Relaxed structures: P-421m BaS3(100) on Fddd RuGa2(001)

2 cells of BaS3(100) on 3 of RuGa2(001), with [01-1] along [010]; the film is strained by +2.9% and −2.0% in the plane and −1.0% along its normal. The learned potential PET-MAD placed the film on the substrate, for up to three pairs of terminations. DFT then relaxed up to 6 Å on each side of the interface, with the rest of the substrate held and the rest of the film rigid, and the same atoms of each slab alone.

The interface (12 Ba, 66 Ga, 33 Ru and 36 S atoms), relaxed in r2SCAN+rVV10:
147
Lattice="7.0631 4.0816 0 -7.0696 4.0816 0 0 0 57.6" pbc="T T F"
Ga -1.219 3.422 7.105
Ga 3.492 3.422 7.105
Ga -3.503 4.741 7.107
Ga 1.208 4.741 7.107
Ga 5.919 4.741 7.107
Ga 1.133 7.504 7.105
Ru 1.173 2.041 7.329
Ru -1.186 6.122 7.329
Ru 3.525 6.122 7.329
Ga -4.717 2.746 9.379
Ga -0.007 2.746 9.379
Ga 4.704 2.746 9.379
Ga -4.723 5.417 9.378
Ga -0.012 5.417 9.378
Ga 4.699 5.417 9.378
Ru -2.362 4.079 9.461
Ru 2.349 4.079 9.461
Ru 7.06 4.079 9.461
Ga -0.023 1.357 11.567
Ga -2.335 2.723 11.566
Ga 2.375 2.723 11.566
Ru -4.715 4.082 11.602
Ru -0.004 4.082 11.602
Ru 4.707 4.082 11.602
Ga -2.381 5.439 11.567
Ga 2.329 5.439 11.567
Ga 0.017 6.804 11.566
Ga 1.195 0.69 13.736
Ru -1.179 2.041 13.736
Ru 3.532 2.041 13.736
Ga -3.553 3.391 13.736
Ga 1.157 3.391 13.736
Ga 5.868 3.391 13.736
Ga -1.164 4.772 13.736
Ga 3.547 4.772 13.736
Ru 1.173 6.122 13.736
Ga -1.161 0.691 15.903
Ru -3.535 2.041 15.903
Ru 1.176 2.041 15.903
Ga -1.198 3.391 15.903
Ga 3.513 3.391 15.903
Ga -3.519 4.772 15.903
Ga 1.192 4.772 15.903
Ru -1.183 6.122 15.903
Ga 1.154 7.473 15.903
Ru 0 0 18.07
Ga 2.337 1.35 18.07
Ga -4.695 2.731 18.07
Ga 0.016 2.731 18.07
Ga 4.726 2.731 18.07
Ru -2.359 4.082 18.07
Ru 2.352 4.082 18.07
Ga -0.022 5.432 18.07
Ga 4.689 5.432 18.07
Ga -0.019 1.35 20.237
Ga -2.34 2.731 20.237
Ga 2.371 2.731 20.237
Ru -4.714 4.082 20.237
Ru -0.003 4.082 20.237
Ru 4.708 4.082 20.237
Ga -2.377 5.432 20.237
Ga 2.334 5.432 20.237
Ga 0.012 6.813 20.237
Ga 1.195 0.69 22.404
Ru -1.179 2.041 22.404
Ru 3.532 2.041 22.404
Ga -3.553 3.391 22.404
Ga 1.157 3.391 22.404
Ga 5.868 3.391 22.404
Ga -1.164 4.772 22.404
Ga 3.547 4.772 22.404
Ru 1.173 6.122 22.404
Ga -1.162 0.688 24.579
Ru -3.528 2.045 24.558
Ru 1.172 2.035 24.565
Ga -1.203 3.393 24.577
Ga 3.522 3.389 24.564
Ga -3.526 4.77 24.576
Ga 1.179 4.772 24.565
Ru -1.18 6.122 24.571
Ga 1.15 7.48 24.574
Ga -2.368 1.376 26.745
Ga -4.681 2.729 26.722
Ga 0.032 2.719 26.738
Ga 4.737 2.743 26.747
Ru -2.35 4.113 26.748
Ru 2.354 4.084 26.691
Ga 2.354 1.385 26.755
Ru 7.058 4.083 26.758
Ga -0.002 5.475 26.757
Ru -4.686 4.055 28.829
Ru 0.032 4.081 28.846
Ru 4.607 4.111 28.905
Ga 2.254 5.416 28.938
Ga -0.12 1.351 29
Ga -2.473 2.754 28.977
Ga 2.22 2.822 28.996
Ga -2.621 5.518 29.012
Ga -0.202 6.768 29.042
S -6.124 3.975 30.706
S -1.452 4.209 30.662
S 4.668 4.161 31.243
S 2.768 4.221 32.181
Ba -0.161 2.02 32.791
Ba -3.628 3.766 32.815
S 2.734 2.726 33.63
S -0.846 4.795 33.726
S 4.504 5.538 34.731
S 0.919 7.617 34.67
S -4.567 4.054 35.934
Ba 1.436 4.662 35.889
Ba -2.017 6.641 35.91
S -0.995 1.978 36.005
S 2.195 1.633 37.136
S -1.34 3.674 37.136
S 3.808 4.757 38.139
S 0.273 6.798 38.139
Ba -0.315 1.601 39.336
Ba -3.85 3.642 39.336
S 2.195 4.262 39.345
S -1.34 6.303 39.345
S 2.487 2.579 40.537
S -1.048 4.62 40.537
S 4.403 5.578 41.541
S 0.868 7.618 41.541
S -1.043 1.99 42.743
S -4.578 4.031 42.743
Ba 1.463 4.655 42.737
Ba -2.071 6.696 42.737
S 2.195 1.633 43.934
S -1.34 3.674 43.934
S 3.808 4.757 44.937
S 0.273 6.798 44.937
S 2.184 4.213 46.095
S -1.351 6.254 46.095
Ba -0.331 1.564 46.165
Ba -3.866 3.604 46.165
S 2.526 2.543 47.294
S -1.009 4.584 47.294
S -2.595 1.579 48.492
S -6.129 3.619 48.492
Ba 1.428 4.594 49.344
Ba -2.107 6.635 49.344
S -0.958 2.186 49.699
S -4.493 4.227 49.699
S 2.27 1.849 50.809
S -1.265 3.89 50.809

The strained slab of P-421m BaS3(100) alone (12 Ba and 36 S atoms), relaxed in r2SCAN+rVV10:
48
Lattice="7.0631 4.0816 0 -7.0696 4.0816 0 0 0 33.6" pbc="T T F"
S 4.239 4.947 7.031
S 0.705 6.987 7.031
S 2.608 4.387 8.158
S -0.928 6.428 8.158
Ba -0.022 1.518 8.477
Ba -3.557 3.559 8.477
S 2.908 2.653 9.354
S -0.627 4.694 9.354
S -2.337 1.45 10.536
S -5.872 3.491 10.537
Ba 1.769 4.593 11.645
Ba -1.766 6.634 11.646
S -0.726 1.988 11.74
S -4.26 4.028 11.74
S 2.47 1.625 12.901
S -1.065 3.666 12.901
S 4.083 4.749 13.904
S 0.548 6.79 13.904
Ba -0.04 1.592 15.102
Ba -3.574 3.633 15.102
S 2.47 4.254 15.11
S -1.064 6.295 15.11
S 2.762 2.57 16.302
S -0.772 4.611 16.302
S -2.385 1.488 17.306
S -5.92 3.528 17.306
S -0.768 1.982 18.508
S -4.302 4.022 18.508
Ba 1.739 4.647 18.502
Ba -1.796 6.688 18.502
S 2.47 1.625 19.699
S -1.065 3.666 19.699
S 4.083 4.749 20.702
S 0.548 6.79 20.702
Ba -0.056 1.555 21.93
Ba -3.591 3.596 21.93
S 2.459 4.205 21.86
S -1.076 6.246 21.86
S 2.801 2.535 23.059
S -0.734 4.576 23.059
S -2.319 1.57 24.258
S -5.854 3.611 24.258
Ba 1.703 4.585 25.11
Ba -1.832 6.626 25.11
S -0.683 2.177 25.464
S -4.218 4.218 25.464
S 2.545 1.841 26.574
S -0.99 3.882 26.574
